Relaxed structures: WS2 on Mo0.75W0.25S2

In the stack, the two sheets are strained by up to about 3% to share a cell.

The stack (Mo9S50W16), relaxed in r2SCAN+rVV10:
75
Lattice="11.222 0 0 -5.611 9.7185 0 0 0 23.6233" pbc="T T F"
S 3.746 0 7.021
S 9.352 0 7.019
S 0.932 1.624 7.021
S 6.544 1.615 7.02
S -1.865 3.239 7.021
S 3.74 3.239 7.018
S 0.933 4.855 7.021
S 6.544 4.864 7.02
S -1.87 6.479 7.019
S 3.746 6.479 7.02
S 0.933 8.103 7.021
S 6.543 8.094 7.021
W 5.61 -0.001 8.558
Mo 11.215 0 8.559
Mo 2.808 1.625 8.558
Mo 8.42 1.613 8.558
W 0 3.24 8.559
Mo 5.603 3.239 8.556
Mo -2.801 4.864 8.557
Mo 2.809 4.855 8.557
Mo -0.006 6.479 8.558
W 5.612 6.479 8.557
Mo -2.801 8.092 8.558
Mo 2.809 8.106 8.558
S 9.352 -0.001 10.099
S 0.932 1.626 10.097
S 6.54 1.612 10.093
S -1.865 3.237 10.096
S 3.737 3.242 10.092
S 0.932 4.858 10.096
S 6.545 4.861 10.088
S -1.868 6.477 10.099
S 3.748 6.483 10.092
S 0.932 8.104 10.098
S 6.548 8.093 10.095
S -1.866 9.718 10.097
S 2.038 0.667 13.474
S 10.237 1.416 13.473
S 7.219 2.166 13.478
S 4.198 2.909 13.481
S 1.174 3.656 13.475
S -1.849 4.411 13.475
S 6.351 5.156 13.483
S 3.328 5.898 13.479
S 0.309 6.648 13.473
S -2.712 7.399 13.474
S 5.486 8.144 13.476
S 2.467 8.891 13.473
S -0.55 9.638 13.473
W 0.31 0.17 15.059
W 8.511 0.917 15.059
W 5.491 1.664 15.062
W 2.469 2.412 15.061
W -0.553 3.16 15.059
W 7.648 3.909 15.061
W 4.625 4.655 15.063
W 1.603 5.402 15.061
W -1.417 6.152 15.06
W 6.784 6.9 15.061
W 3.762 7.645 15.061
W 0.742 8.392 15.059
W -2.279 9.141 15.06
S 2.036 0.668 16.645
S 10.238 1.415 16.644
S 7.217 2.164 16.645
S 4.195 2.911 16.646
S 1.173 3.658 16.645
S -1.848 4.406 16.644
S 6.353 5.154 16.647
S 3.33 5.902 16.646
S 0.31 6.649 16.645
S -2.711 7.397 16.644
S 5.49 8.145 16.644
S 2.467 8.892 16.644
S -0.553 9.638 16.644
